Relaxed point defects in BiS2 (C2/m)

Each is one defect in a periodic cell, named by the atoms that it adds and removes. Nearby atoms may have rearranged, and its site needn't be the most stable one. Unless it was free, the lattice is the bulk crystal's, which may come from another functional.

Ge in place of one S atom (Bi16GeS31, charge -2), loosely relaxed in r2SCAN+rVV10:
48
Lattice="-7.9176 -6.0319 -0.0345 0.9418 -6.0319 9.0553 -6.9757 4.0213 9.0208" pbc="T T T"
S -7.022 -3.973 3.168
Bi -8.913 -6.05 3.451
Ge -4.576 -6.064 3.938
S -4.48 -2.059 4.195
S -10.449 -4.028 4.773
S -2.545 -1.989 4.842
Bi -5.796 -4.154 5.538
Bi -5.994 -0.019 5.517
Bi -5.842 -7.872 5.577
S -8.004 -6.01 5.887
S -7.97 -1.883 5.881
S -0.057 -4.107 5.963
S -3.38 -8.037 7.571
S -3.365 -4 7.583
S -11.282 -2.006 7.57
S -3.378 0.015 7.599
Bi -9.4 -8.018 8.033
Bi -1.516 -6.015 8.022
Bi -9.452 -3.993 7.99
Bi -9.452 -0.023 8.012
S -6.022 -6.031 8.517
S -6.047 -10.096 8.567
S -6.038 -1.99 8.558
S -6.049 1.95 8.565
S -7.872 -6.02 9.448
S -7.907 -10.04 9.473
S -7.895 -1.989 9.476
S -7.908 2.035 9.471
Bi -4.505 -8.059 9.95
Bi -4.464 -4.028 9.983
Bi -4.517 -0.001 9.978
Bi -12.378 -2.03 10.107
S -10.557 -8.052 10.429
S -10.533 -4.045 10.423
S -10.575 0.009 10.43
S -2.655 -6.052 10.46
S -6.016 -6.031 12.141
S -14.022 -4.072 12.205
S -6.028 -2.019 12.175
Bi -7.974 -8.03 12.525
Bi -8.02 -3.996 12.546
Bi -8.012 -0.055 12.6
S -11.486 -5.947 13.238
S -3.528 -3.965 13.217
S -9.456 -2.078 13.839
S -9.546 -6.044 13.865
Bi -5.037 -1.95 14.604
S -6.947 -4.044 14.931

Ge in place of one S atom (Bi16GeS31), relaxed in r2SCAN+rVV10:
48
Lattice="-7.9176 -6.0319 -0.0345 0.9418 -6.0319 9.0553 -6.9757 4.0213 9.0208" pbc="T T T"
S -6.989 -3.999 3.135
Bi -8.931 -5.976 3.444
S -4.482 -6.021 4.193
S -4.475 -2.015 4.196
S -10.482 -3.99 4.845
S -2.549 -1.938 4.873
Bi -6.006 -8.038 5.544
Bi -5.981 0.032 5.514
Bi -5.972 -3.988 5.576
S 0.051 -4.099 5.839
S -7.947 -6.015 5.872
S -7.929 -1.991 5.885
S -3.327 -4.078 7.519
S -3.33 0.009 7.543
S -3.395 -7.964 7.596
S -11.251 -1.998 7.649
Bi -9.449 -8.036 8.026
Bi -1.556 -6.026 8.045
Bi -9.252 0.068 8.142
Bi -9.302 -4.038 8.164
S -5.75 -2.112 8.25
S -6.09 -6.148 8.529
S -6.015 2.066 8.544
S -6.02 -10.123 8.57
Ge -7.716 -2.006 9.388
S -7.884 -10.039 9.461
S -7.917 -6.066 9.502
S -7.857 2.065 9.475
Bi -4.484 -0.096 9.838
Bi -4.521 -4.031 9.852
Bi -4.438 -7.994 9.985
Bi -12.32 -2.014 10.061
S -10.59 -8.09 10.426
S -2.641 -6.018 10.488
S -10.592 -4.123 10.492
S -10.51 0.026 10.48
S -6.612 -2.058 11.47
S -13.968 -3.981 12.133
S -6.062 -6.033 12.159
Bi -8.037 -8.055 12.533
Bi -8.124 -4.122 12.522
Bi -8.08 0.092 12.513
S -11.566 -6.203 13.38
S -3.597 -3.833 13.403
S -9.516 -2.003 13.836
S -9.6 -6.143 13.94
S -6.925 -3.94 14.854
Bi -12.723 -8.019 15.205

Ge in place of one S atom (Bi16GeS31, charge +2), loosely relaxed in r2SCAN+rVV10:
48
Lattice="-7.9176 -6.0319 -0.0345 0.9418 -6.0319 9.0553 -6.9757 4.0213 9.0208" pbc="T T T"
S -6.987 -4.02 3.133
Bi -8.991 -5.993 3.482
S -4.488 -6.033 4.161
S -4.496 -2.037 4.171
S -10.5 -3.963 4.822
S -2.598 -1.911 4.919
Bi -6.022 -8.054 5.511
Bi -6.008 0.009 5.484
Bi -5.958 -4.008 5.558
S -7.966 -5.994 5.895
S 0.022 -4.08 5.89
S -7.924 -2.002 5.87
S -3.412 -7.931 7.58
S -3.216 -4.127 7.616
S -11.376 -2.092 7.581
S -3.279 0.011 7.595
Bi -9.645 0.088 7.763
Bi -9.438 -4.178 7.914
Bi -9.347 -8.099 8.083
Bi -1.487 -6.056 8.208
S -5.718 -2.119 8.269
S -6.005 -5.995 8.535
S -5.972 2.017 8.526
S -6.013 -10.124 8.558
Ge -7.546 -1.596 9.436
S -7.786 1.551 9.41
S -7.844 -10.036 9.505
S -7.862 -5.979 9.454
Bi -4.46 -8.014 10.039
Bi -4.463 -4.015 9.958
Bi -4.29 0.043 10.031
Bi -12.36 -1.978 10.073
S -10.529 0.022 10.343
S -10.475 -3.99 10.44
S -10.493 -8.026 10.476
S -2.643 -6.064 10.578
S -6.555 -1.962 11.494
S -6.065 -6.025 12.138
S -14.01 -3.994 12.129
Bi -7.977 -8.068 12.494
Bi -8.148 -4.094 12.513
Bi -8.151 0.11 12.61
S -11.611 -6.204 13.366
S -3.616 -3.831 13.391
S -9.63 -6.125 13.859
S -9.539 -2.037 13.861
S -6.982 -3.999 14.863
Bi -4.896 -2.058 15.222

Ge in place of one S atom (Bi16GeS31, charge +4), loosely relaxed in r2SCAN+rVV10:
48
Lattice="-7.9176 -6.0319 -0.0345 0.9418 -6.0319 9.0553 -6.9757 4.0213 9.0208" pbc="T T T"
S -6.926 -4.073 3.087
Bi -8.898 -6.047 3.55
S -4.384 -1.902 4.243
S -10.425 -4.05 4.894
S -2.489 -1.987 4.993
Bi -5.952 -3.959 5.48
Bi -6.063 -8.079 5.68
Bi -5.858 -0.008 5.695
S -7.884 -5.99 5.97
S 0.025 -3.934 5.981
S -7.846 -2.183 5.955
S -11.399 -2.009 7.407
S -3.465 -7.894 7.628
S -3.43 -3.995 7.719
S -3.483 0.007 7.746
Bi -9.613 0.217 7.794
Bi -9.565 -4.081 7.863
Bi -9.54 -8.025 8.179
Bi -1.523 -5.955 8.231
S -6.16 -9.91 8.567
S -6.204 1.733 8.617
S -6.146 -6.059 8.689
S -6.111 -2.105 8.82
S -8.072 -1.773 9.368
S -8.037 1.968 9.549
S -7.951 -9.981 9.602
S -7.989 -5.924 9.615
Bi -12.81 -2.07 9.587
Bi -4.677 -7.874 10.029
Bi -4.443 -4.103 10.164
Bi -4.66 -0.236 10.183
S -10.676 -3.908 10.381
S -10.738 -0.174 10.36
S -10.608 -8.087 10.591
S -2.637 -6.075 10.59
Ge -9.772 -2.025 11.099
S -13.824 -3.916 12.206
S -6.029 -1.979 12.225
S -5.979 -6.148 12.303
Bi -7.959 -8.145 12.525
Bi -7.821 -4.179 12.61
Bi -7.87 0.196 12.585
S -11.398 -6.038 13.292
S -9.686 -1.973 13.273
S -3.509 -4.066 13.375
S -9.453 -6.096 13.912
Bi -4.934 -2.001 14.624
S -6.97 -4.035 15.015

Ge in place of one S atom (Bi16GeS31, charge -1, atomic moments summing to 0.6 μB), relaxed in r2SCAN+rVV10:
48
Lattice="-7.9176 -6.0319 -0.0345 0.9418 -6.0319 9.0553 -6.9757 4.0213 9.0208" pbc="T T T"
S -7.001 -4.001 3.187
Bi -8.923 -6.022 3.424
Ge -4.544 -5.976 3.829
S -4.479 -2.1 4.226
S -10.432 -4.023 4.78
S -2.539 -1.984 4.846
Bi -5.982 -0.038 5.522
Bi -5.93 -7.915 5.567
Bi -5.879 -4.185 5.618
S -8.001 -6.05 5.882
S 0.012 -4.018 5.949
S -7.954 -1.907 5.891
S -11.261 -1.997 7.526
S -3.377 -8.046 7.597
S -3.368 -4.011 7.582
S -3.373 0.012 7.605
Bi -9.438 -4.011 8.027
Bi -9.432 -0.016 8.033
Bi -9.427 -8.026 8.06
Bi -1.522 -6.034 8.056
S -6.03 -6.061 8.518
S -6.049 1.934 8.549
S -6.05 -10.047 8.559
S -6.037 -1.99 8.562
S -7.901 -10.05 9.486
S -7.875 -6.023 9.462
S -7.889 -1.994 9.492
S -7.896 2.044 9.48
Bi -4.488 -8.061 9.991
Bi -4.48 -4.024 9.971
Bi -12.422 -2.041 9.952
Bi -4.499 -0.015 9.991
S -10.565 -8.064 10.449
S -10.551 -4.028 10.425
S -10.583 -0.014 10.445
S -2.644 -6.042 10.469
S -6.01 -6.024 12.149
S -13.979 -4.036 12.163
S -6.01 -1.993 12.177
Bi -7.966 -8.016 12.537
Bi -7.981 -3.974 12.524
Bi -7.984 -0.009 12.583
S -11.457 -5.96 13.236
S -3.51 -3.988 13.227
S -9.467 -2.047 13.826
S -9.512 -6.007 13.855
Bi -4.998 -1.978 14.592
S -6.939 -4.024 14.923

Ge in place of one S atom (Bi16GeS31, charge +1, atomic moments summing to 0.6 μB), relaxed in r2SCAN+rVV10:
48
Lattice="-7.9176 -6.0319 -0.0345 0.9418 -6.0319 9.0553 -6.9757 4.0213 9.0208" pbc="T T T"
S -6.993 -4.012 3.133
Bi -8.955 -5.995 3.458
S -4.487 -6.028 4.181
S -4.486 -2.022 4.182
S -10.487 -3.988 4.837
S -2.568 -1.945 4.883
Bi -6.018 -8.039 5.532
Bi -5.995 0.027 5.504
Bi -5.966 -3.994 5.567
S 0.048 -4.105 5.842
S -7.959 -6.006 5.882
S -7.92 -1.997 5.884
S -3.291 -4.081 7.548
S -3.383 -7.982 7.602
S -11.277 -2.022 7.633
S -3.304 0.044 7.565
Bi -9.403 -8.06 8.041
Bi -9.434 0.124 8.023
Bi -1.507 -6.017 8.077
Bi -9.384 -4.098 8.086
S -5.708 -2.075 8.247
S -6.05 -6.087 8.53
S -6.023 2.035 8.547
S -6.011 -10.119 8.562
Ge -7.652 -1.934 9.382
S -7.87 -10.043 9.461
S -7.89 -6.05 9.483
S -7.871 1.995 9.466
Bi -4.476 -4.023 9.896
Bi -4.442 -0.058 9.903
Bi -4.454 -7.989 10.026
Bi -12.342 -2.01 10.071
S -10.547 -8.065 10.436
S -2.64 -6.025 10.501
S -10.558 -4.083 10.488
S -10.526 0.017 10.453
S -6.591 -2.055 11.46
S -13.98 -3.995 12.133
S -6.061 -6.034 12.151
Bi -8.017 -8.067 12.528
Bi -8.14 -4.125 12.532
Bi -8.108 0.087 12.531
S -11.57 -6.205 13.399
S -3.601 -3.826 13.395
S -9.527 -2.016 13.847
S -9.598 -6.149 13.938
S -6.944 -3.963 14.859
Bi -12.742 -8.042 15.202

Ge in place of one S atom (Bi16GeS31, charge +3, atomic moments summing to 0.7 μB), loosely relaxed in r2SCAN+rVV10:
48
Lattice="-7.9176 -6.0319 -0.0345 0.9418 -6.0319 9.0553 -6.9757 4.0213 9.0208" pbc="T T T"
S -6.948 -4.055 3.106
Bi -8.913 -6.029 3.549
S -4.401 -1.911 4.238
S -10.426 -4.023 4.895
S -2.497 -1.985 4.966
Bi -5.98 -3.943 5.503
Bi -6.035 -8.114 5.632
Bi -5.875 -0.007 5.675
S -7.866 -2.151 5.946
S -7.876 -6.008 5.954
S 0.043 -3.95 5.975
S -11.379 -2.014 7.467
S -3.382 -4.056 7.637
S -3.424 -7.987 7.662
S -3.414 0.054 7.7
Bi -9.494 -4.032 8.024
Bi -9.562 0.076 8.012
Bi -9.517 -8.042 8.128
Bi -1.538 -6.01 8.224
S -6.167 -9.905 8.562
S -6.159 -6.03 8.648
S -5.93 -2.044 8.57
S -6.209 1.774 8.605
S -7.967 -9.981 9.581
S -7.992 -5.982 9.603
Bi -12.844 -2.047 9.615
S -8.014 -1.949 9.589
S -8.012 1.963 9.603
Bi -4.67 -7.848 10.024
Bi -4.493 -4.02 10.03
Bi -4.657 -0.227 10.051
S -10.749 -3.92 10.439
S -10.819 -0.098 10.426
S -10.603 -8.074 10.534
S -2.677 -6.038 10.567
Ge -9.815 -1.996 11.129
S -13.847 -3.933 12.192
S -6.023 -1.993 12.213
S -5.999 -6.09 12.289
Bi -7.995 -8.099 12.539
Bi -7.868 -4.135 12.639
Bi -7.864 0.165 12.583
S -11.372 -6.065 13.278
S -3.497 -4.077 13.331
S -9.767 -1.95 13.33
S -9.447 -6.09 13.96
Bi -4.931 -2.028 14.599
S -6.971 -4.024 15.029
